Relaxed surfaces of HfNb4Mo (Pmma)

Miller indices refer to the conventional cell with roughly a = 4.7 Å, b = 3.3 Å, c = 13.9 Å. A slab's termination, or an adsorbate's site, needn't be the most stable one. Unless it was free, the lattice is the bulk crystal's, which may come from another functional.

A (001) slab (2 Hf, 2 Mo and 8 Nb atoms), relaxed in r2SCAN:
12
Lattice="3.3146 0 0 0 4.7702 0 0 0 26.611" pbc="T T F"
Hf 0 3.578 7.573
Mo 1.657 1.193 7.845
Nb 0 1.193 9.82
Nb 1.657 3.578 9.934
Nb 1.657 1.193 12.209
Nb 0 3.578 12.161
Nb 0 1.193 14.45
Nb 1.657 3.578 14.402
Nb 1.657 1.193 16.678
Nb 0 3.578 16.791
Mo 1.657 3.578 18.766
Hf 0 1.193 19.038

A (100) slab (6 Hf, 6 Mo and 24 Nb atoms), relaxed in r2SCAN:
36
Lattice="3.3146 0 0 0 13.7867 0 0 0 26.9255" pbc="T T F"
Hf 0 1.04 7.596
Nb 1.657 3.618 7.576
Nb 0 5.762 7.574
Nb 1.657 8.029 7.639
Nb 0 10.446 7.615
Mo 1.657 12.449 7.642
Mo 1.657 1.266 9.836
Nb 0 3.41 9.846
Nb 1.657 5.759 9.893
Nb 0 8.035 9.89
Nb 1.657 10.255 9.901
Hf 0 12.68 9.939
Nb 1.657 3.555 12.223
Hf 0 1.09 12.251
Nb 0 5.758 12.262
Nb 1.657 8.028 12.262
Nb 0 10.397 12.295
Mo 1.657 12.478 12.31
Mo 1.657 1.308 14.615
Nb 0 3.39 14.631
Nb 1.657 5.758 14.663
Nb 0 8.029 14.663
Nb 1.657 10.232 14.702
Hf 0 12.697 14.674
Hf 0 1.107 16.986
Nb 1.657 3.532 17.025
Nb 0 5.751 17.036
Nb 1.657 8.027 17.033
Nb 0 10.377 17.079
Mo 1.657 12.521 17.089
Mo 1.657 1.338 19.284
Nb 0 3.34 19.31
Nb 1.657 5.758 19.287
Nb 1.657 10.169 19.349
Hf 0 12.747 19.33
Nb 0 8.025 19.352

A (113) slab (10 Hf, 10 Mo and 40 Nb atoms), relaxed in r2SCAN:
60
Lattice="5.8087 0 0 -0.1346 16.0236 0 0 0 24.532" pbc="T T F"
Mo 3.826 0.482 7.647
Hf 4.787 3.244 7.593
Hf 0.941 0.7 7.658
Mo 1.926 3.545 7.729
Nb 2.826 5.968 7.673
Nb -0.013 6.155 7.687
Nb 0.903 8.685 7.662
Nb 3.815 8.714 7.724
Nb 1.81 11.296 7.732
Nb 4.764 11.312 7.683
Nb 5.625 13.831 7.661
Nb 2.774 14.122 7.731
Hf 2.888 1.935 9.863
Mo -0.014 2.071 9.923
Nb 0.933 4.626 9.861
Nb 3.843 4.731 9.9
Nb 1.891 7.348 9.934
Nb 4.798 7.358 9.932
Nb 3.755 12.605 9.889
Mo 1.801 15.236 9.851
Nb 2.823 9.991 9.95
Nb 5.724 10.005 9.971
Nb 0.846 12.697 9.984
Hf 4.707 15.375 9.969
Hf 0.977 0.593 12.208
Nb 4.836 3.254 12.162
Nb -0.025 5.986 12.242
Nb 2.876 5.995 12.244
Nb 1.836 11.234 12.245
Mo -0.103 13.858 12.205
Mo 3.885 0.778 12.327
Nb 1.947 3.403 12.287
Nb 0.907 8.642 12.288
Nb 3.808 8.651 12.29
Hf 2.806 14.044 12.324
Nb 4.756 11.382 12.37
Nb 2.936 1.939 14.548
Nb 0.028 2.031 14.643
Nb 0.96 4.645 14.582
Nb 3.868 4.631 14.56
Nb 1.892 7.289 14.598
Nb 4.793 7.279 14.6
Nb -0.061 9.905 14.632
Mo 3.796 12.566 14.609
Hf 4.75 15.285 14.563
Nb 2.85 10.01 14.671
Hf 0.894 12.701 14.669
Mo 1.847 15.424 14.681
Nb 1.009 0.514 16.801
Nb 1.972 3.341 16.8
Nb 4.828 3.325 16.849
Nb -0.033 5.922 16.808
Nb 3.796 8.481 16.845
Mo 1.857 11.091 16.803
Nb 3.967 0.806 16.871
Nb 2.879 5.951 16.87
Nb 0.957 8.669 16.859
Hf 4.805 11.393 16.939
Hf 2.841 13.936 16.874
Mo -0.043 14.154 16.885

A (101) slab (6 Hf, 6 Mo and 24 Nb atoms), relaxed in r2SCAN:
36
Lattice="3.3146 0 0 0 14.5886 0 0 0 28.4526" pbc="T T F"
Nb 1.657 8.551 7.798
Nb 0 6.458 8.32
Hf 0 13.608 8.407
Nb 1.657 4.321 9.033
Mo 1.657 11.466 9.088
Nb 0 2.08 9.731
Nb 0 9.417 9.754
Mo 1.657 0.018 10.341
Nb 1.657 7.195 10.522
Nb 0 5.03 11.216
Hf 0 12.412 11.264
Nb 1.657 2.947 11.919
Nb 1.657 10.086 12.023
Hf 0 0.649 12.702
Nb 0 7.986 12.752
Nb 1.657 5.822 13.461
Mo 1.657 12.996 13.58
Nb 0 3.569 14.228
Nb 0 11.02 14.225
Mo 1.657 1.592 14.873
Nb 1.657 8.767 14.992
Nb 0 6.602 15.701
Hf 0 13.94 15.75
Nb 1.657 4.503 16.43
Nb 1.657 11.642 16.534
Hf 0 2.177 17.188
Nb 0 9.559 17.237
Nb 1.657 7.393 17.93
Mo 1.657 14.571 18.112
Nb 0 5.171 18.699
Nb 0 12.509 18.722
Mo 1.657 3.122 19.365
Nb 1.657 10.268 19.42
Hf 0 0.981 20.046
Nb 0 8.131 20.133
Nb 1.657 6.037 20.655

A (103) slab (8 Hf, 8 Mo and 32 Nb atoms), relaxed in r2SCAN:
48
Lattice="3.3146 0 0 0 19.8712 0 0 0 28.2114" pbc="T T F"
Nb 1.657 8.362 7.615
Mo 1.657 10.879 7.665
Nb 1.657 5.067 7.85
Hf 0 13.107 8.932
Nb 0 3.374 9.198
Nb 0 6.61 9.243
Hf 0 16.452 9.158
Nb 0 9.847 9.326
Nb 0 19.765 9.36
Mo 1.657 14.836 10.609
Mo 1.657 18.265 10.624
Nb 1.657 1.698 10.733
Nb 1.657 11.578 10.783
Nb 1.657 4.953 10.913
Nb 1.657 8.187 10.958
Nb 0 13.317 12.219
Hf 0 16.58 12.312
Nb 0 9.932 12.52
Hf 0 19.81 12.473
Nb 0 3.249 12.572
Nb 0 6.61 12.619
Mo 1.657 1.766 14.023
Nb 1.657 11.604 14.002
Nb 1.657 14.837 14.017
Nb 1.657 5.034 14.195
Nb 1.657 8.267 14.209
Mo 1.657 18.105 14.189
Nb 0 13.262 15.592
Nb 0 16.622 15.639
Hf 0 0.061 15.738
Nb 0 9.939 15.691
Hf 0 3.291 15.899
Nb 0 6.554 15.993
Nb 1.657 11.684 17.254
Nb 1.657 14.918 17.299
Nb 1.657 8.294 17.428
Nb 1.657 18.173 17.478
Mo 1.657 1.606 17.587
Mo 1.657 5.036 17.602
Nb 0 0.106 18.852
Nb 0 10.024 18.885
Nb 0 13.262 18.968
Nb 0 16.497 19.013
Hf 0 3.419 19.053
Hf 0 6.764 19.279
Nb 1.657 14.804 20.362
Mo 1.657 8.992 20.546
Nb 1.657 11.509 20.596
